Relaxed surfaces of TiIrBe4 (F-43m)

Miller indices refer to the conventional cell with roughly a = 6.2 Å. A slab's termination, or an adsorbate's site, needn't be the most stable one. Unless it was free, the lattice is the bulk crystal's, which may come from another functional.

A (111) slab (12 Be, 3 Ir and 3 Ti atoms), relaxed in r2SCAN with the first 9 atoms held:
18
Lattice="4.3789 0 0 -2.1895 3.7923 0 0 0 24.0881" pbc="T T F"
Be 0 1.27 6.146
Be -1.09 3.157 6.146
Be 1.09 3.157 6.146
Ir 2.189 1.264 7.542
Be 0 2.528 7.874
Ti 0 0 8.268
Be -1.088 1.9 9.675
Be 1.088 1.9 9.675
Be 0 3.785 9.675
Ir 0 0 11.025
Be 2.189 1.264 11.471
Ti 0 2.528 11.911
Be 1.107 0.639 13.266
Be 3.272 0.639 13.266
Be 2.189 2.514 13.266
Ir 0 2.528 14.527
Be 0 0 15.057
Ti 2.189 1.264 15.5

A (111) slab with H added as an adsorbate (36 Be, 1 H, 9 Ir and 9 Ti atoms), relaxed in r2SCAN with the first 27 atoms held:
55
Lattice="0 7.5845 0 -6.5684 3.7923 0 0 0 24.0881" pbc="T T F"
Ti -2.189 1.264 6.087
Ti -4.379 5.056 6.087
Ti 0 5.056 6.087
Be 0 0 6.53
Be -2.189 3.792 6.53
Be -4.379 7.585 6.53
Ir -4.379 2.528 7.061
Ir 0 2.528 7.061
Ir -2.189 6.32 7.061
Be -1.107 0.639 8.321
Be -2.189 2.514 8.321
Be -5.462 4.431 8.321
Be -3.296 4.431 8.321
Be -1.083 4.431 8.321
Be -4.379 6.307 8.321
Be 0 6.307 8.321
Be -5.486 8.224 8.321
Be -3.272 8.224 8.321
Ti -4.379 2.528 9.675
Ti 0 2.528 9.675
Ti -2.189 6.32 9.675
Be -2.189 1.264 10.114
Be -4.379 5.056 10.114
Be 0 5.056 10.114
Ir 0 0 10.569
Ir -2.189 3.792 10.569
Ir -4.379 7.585 10.569
Be -3.278 1.908 11.912
Be -1.096 1.895 11.916
Be -4.379 3.794 11.916
Be -0.013 3.792 11.912
Be -5.481 5.677 11.912
Be -3.277 5.677 11.912
Be -1.093 5.688 11.916
Be -2.176 7.584 11.912
Be -5.48 9.492 11.912
Ti 0 0 13.337
Ti -2.189 3.792 13.337
Ti -4.379 7.585 13.255
Be -6.567 6.322 13.73
Be -2.191 6.322 13.73
Be -4.379 10.111 13.73
Ir -4.379 5.095 14.046
Ir -6.535 8.829 14.046
Ir -2.223 8.829 14.046
Be -3.275 3.13 15.477
Be -1.073 3.184 15.477
Be -6.537 5.063 15.477
Be -2.221 5.063 15.477
Be -5.471 6.954 15.468
Be -3.287 6.954 15.468
Be -1.116 6.976 15.477
Be -4.379 8.845 15.468
Be -5.483 10.714 15.477
H -4.379 7.585 16.428

A (111) slab with H added as an adsorbate (36 Be, 1 H, 9 Ir and 9 Ti atoms), relaxed in r2SCAN with the first 27 atoms held:
55
Lattice="0 7.5845 0 -6.5684 3.7923 0 0 0 24.0881" pbc="T T F"
Ti -2.189 1.264 6.087
Ti -4.379 5.056 6.087
Ti 0 5.056 6.087
Be 0 0 6.53
Be -2.189 3.792 6.53
Be -4.379 7.585 6.53
Ir -4.379 2.528 7.061
Ir 0 2.528 7.061
Ir -2.189 6.32 7.061
Be -1.107 0.639 8.321
Be -2.189 2.514 8.321
Be -5.462 4.431 8.321
Be -3.296 4.431 8.321
Be -1.083 4.431 8.321
Be -4.379 6.307 8.321
Be 0 6.307 8.321
Be -5.486 8.224 8.321
Be -3.272 8.224 8.321
Ti -4.379 2.528 9.675
Ti 0 2.528 9.675
Ti -2.189 6.32 9.675
Be -2.189 1.264 10.114
Be -4.379 5.056 10.114
Be 0 5.056 10.114
Ir 0 0 10.569
Ir -2.189 3.792 10.569
Ir -4.379 7.585 10.569
Be -1.093 1.897 11.902
Be -4.378 3.79 11.913
Be 0 3.79 11.902
Be -5.476 5.69 11.902
Be -3.282 5.688 11.913
Be -1.096 5.691 11.913
Be -2.191 7.583 11.913
Be -5.472 9.483 11.913
Be -3.287 9.481 11.913
Ti 0 0.001 13.329
Ti -2.189 3.792 13.329
Ti -4.379 7.585 13.329
Be -4.379 2.528 13.74
Be 0 2.528 13.697
Be -2.189 6.32 13.74
Ir -2.177 1.271 14.017
Ir 0 5.043 14.017
Ir -4.39 5.063 14.016
Be -3.294 3.164 15.487
Be -1.107 3.168 15.47
Be -6.568 5.042 15.47
Be -2.196 5.063 15.487
Be -1.096 6.943 15.486
Be -5.461 6.96 15.47
Be -3.275 6.955 15.488
Be -4.372 8.855 15.487
Be -5.472 10.736 15.487
H -0.001 2.528 16.432

A (111) slab with N added as an adsorbate (36 Be, 9 Ir, 1 N and 9 Ti atoms), relaxed in r2SCAN with the first 27 atoms held:
55
Lattice="0 7.5845 0 -6.5684 3.7923 0 0 0 24.0881" pbc="T T F"
Be 0 1.27 6.146
Be -5.468 3.157 6.146
Be -3.289 3.157 6.146
Be -1.09 3.157 6.146
Be -2.189 5.062 6.146
Be -5.479 6.949 6.146
Be -3.279 6.949 6.146
Be -1.1 6.949 6.146
Be -4.379 8.855 6.146
Ir -2.189 1.264 7.542
Ir -4.379 5.056 7.542
Ir 0 5.056 7.542
Be -4.379 2.528 7.874
Be 0 2.528 7.874
Be -2.189 6.32 7.874
Ti 0 0 8.268
Ti -2.189 3.792 8.268
Ti -4.379 7.585 8.268
Be -3.291 1.9 9.675
Be -1.088 1.9 9.675
Be -4.379 3.785 9.675
Be 0 3.785 9.675
Be -5.48 5.692 9.675
Be -3.278 5.692 9.675
Be -1.101 5.692 9.675
Be -2.189 7.577 9.675
Be -5.467 9.484 9.675
Ir 0 0 11.027
Ir -2.184 3.79 11.024
Ir -4.378 7.59 11.024
Be -2.185 1.262 11.477
Be -4.39 5.05 11.459
Be 0 5.061 11.477
Ti -0.002 2.541 11.911
Ti -2.201 6.314 11.913
Ti -4.369 10.104 11.911
Be -1.081 0.658 13.229
Be -6.539 10.112 13.229
Be -2.177 2.492 13.297
Be -5.458 4.434 13.253
Be -3.293 4.403 13.253
Be -1.095 4.439 13.299
Be -4.401 6.323 13.253
Be -5.499 8.245 13.297
Be -3.271 8.209 13.299
Ir -4.39 2.554 14.515
Ir -2.336 6.236 14.501
Ir -6.551 6.298 14.515
Be -2.159 3.687 15.086
Be -6.414 3.881 15.094
Be -4.455 7.664 15.086
Ti -4.299 5.102 15.498
Ti -0.086 5.282 15.602
Ti -2.037 8.661 15.602
N -1.027 6.992 16.022

A (111) slab with N added as an adsorbate (36 Be, 9 Ir, 1 N and 9 Ti atoms), relaxed in r2SCAN with the first 27 atoms held:
55
Lattice="0 7.5845 0 -6.5684 3.7923 0 0 0 24.0881" pbc="T T F"
Ti -2.189 1.264 6.087
Ti -4.379 5.056 6.087
Ti 0 5.056 6.087
Be 0 0 6.53
Be -2.189 3.792 6.53
Be -4.379 7.585 6.53
Ir -4.379 2.528 7.061
Ir 0 2.528 7.061
Ir -2.189 6.32 7.061
Be -1.107 0.639 8.321
Be -2.189 2.514 8.321
Be -5.462 4.431 8.321
Be -3.296 4.431 8.321
Be -1.083 4.431 8.321
Be -4.379 6.307 8.321
Be 0 6.307 8.321
Be -5.486 8.224 8.321
Be -3.272 8.224 8.321
Ti -4.379 2.528 9.675
Ti 0 2.528 9.675
Ti -2.189 6.32 9.675
Be -2.189 1.264 10.114
Be -4.379 5.056 10.114
Be 0 5.056 10.114
Ir 0 0 10.569
Ir -2.189 3.792 10.569
Ir -4.379 7.585 10.569
Be -3.289 1.899 11.917
Be -1.096 1.898 11.901
Be -4.379 3.786 11.917
Be -5.475 5.687 11.901
Be -3.283 5.687 11.901
Be -1.094 5.69 11.901
Be -6.566 7.585 11.901
Be -2.192 7.585 11.901
Be -5.469 9.484 11.917
Ti -6.548 3.781 13.337
Ti -2.21 3.781 13.337
Ti -4.379 7.608 13.337
Be 0 2.528 13.68
Be -2.189 6.32 13.68
Be -4.379 2.528 13.875
Ir -2.147 1.239 13.991
Ir -0.043 5.032 13.991
Ir -4.379 5.106 13.991
Be -0.105 1.312 15.428
Be -1 3.227 15.428
Be -2.084 5.105 15.428
Be -5.463 6.837 15.428
Be -3.295 6.837 15.428
Be -1.189 7.019 15.428
Be -5.602 3.235 15.663
Be -3.156 3.235 15.663
Be -4.379 8.7 15.663
N -4.379 2.528 16.245
